Relaxed structures: ScAl2P3

One point defect at a time was put into ScAl2P3: Al vacancy; Al-on-Sc antisite. The perfect cell has 24 atoms. Its lattice was held, and the atoms relaxed.

ScAl2P3 (P-6m2), relaxed in r2SCAN (VASP):
{"group": "P-6m2", "cell": {"a": 3.612, "c": 9.011}, "sites": [["Al", "2h", "1/3", "2/3", 0.1571], ["P", "1e", "2/3", "1/3", 0], ["P", "2g", 0, 0, 0.3107], ["Sc", "1d", "1/3", "2/3", 0.5]]}

A neutral Al vacancy in ScAl2P3 (P-6m2), 24-atom cell, relaxed in r2SCAN (VASP):
{"group": "P3m1", "cell": {"a": 7.224, "c": 9.011}, "sites": [["Al", "1a", 0, 0, 0.1359], ["Al", "3d", 0.0069, 0.5035, 0.16], ["Al", "3d", 0.5019, 0.0037, 0.8419], ["P", "1b", "1/3", "2/3", 0.3237], ["P", "1b", "1/3", "2/3", 0.6884], ["P", "1c", "2/3", "1/3", 0.0021], ["P", "3d", 0.1698, 0.3396, 0.0004], ["P", "3d", 0.3302, 0.1651, 0.3077], ["P", "3d", 0.3342, 0.1671, 0.6883], ["Sc", "1a", 0, 0, 0.5025], ["Sc", "3d", 0.503, 0.0061, 0.5035]]}

A neutral Al vacancy in ScAl2P3 (P-6m2), 24-atom cell, relaxed in PBEsol (VASP):
{"group": "P3m1", "cell": {"a": 7.185, "c": 8.969}, "sites": [["Al", "1a", 0, 0, 0.1396], ["Al", "3d", 0.0084, 0.5042, 0.1606], ["Al", "3d", 0.5023, 0.0045, 0.8404], ["P", "1b", "1/3", "2/3", 0.3253], ["P", "1b", "1/3", "2/3", 0.6862], ["P", "1c", "2/3", "1/3", 0.0033], ["P", "3d", 0.1687, 0.3374, 0.998], ["P", "3d", 0.3292, 0.1646, 0.6886], ["P", "3d", 0.33, 0.165, 0.3096], ["Sc", "1a", 0, 0, 0.5006], ["Sc", "3d", 0.5028, 0.0056, 0.5039]]}

A neutral Al-on-Sc antisite in ScAl2P3 (P-6m2), 24-atom cell, relaxed in r2SCAN (VASP):
{"group": "P-6m2", "cell": {"a": 7.224, "c": 9.011}, "sites": [["Al", "1b", 0, 0, 0.5], ["Al", "2g", 0, 0, 0.1569], ["Al", "6n", 0.0037, 0.5019, 0.1585], ["P", "1e", "2/3", "1/3", 0], ["P", "2h", "1/3", "2/3", 0.3119], ["P", "3j", 0.1675, 0.335, 0], ["P", "6n", 0.3286, 0.1643, 0.313], ["Sc", "3k", 0.0006, 0.5003, 0.5]]}

A neutral Al-on-Sc antisite in ScAl2P3 (P-6m2), 24-atom cell, relaxed in PBEsol (VASP):
{"group": "P-6m2", "cell": {"a": 7.185, "c": 8.969}, "sites": [["Al", "1b", 0, 0, 0.5], ["Al", "2g", 0, 0, 0.1573], ["Al", "6n", 0.004, 0.502, 0.1598], ["P", "1e", "2/3", "1/3", 0], ["P", "2h", "1/3", "2/3", 0.3143], ["P", "3j", 0.1677, 0.3354, 0], ["P", "6n", 0.3292, 0.1646, 0.3142], ["Sc", "3k", 0.0002, 0.5001, 0.5]]}
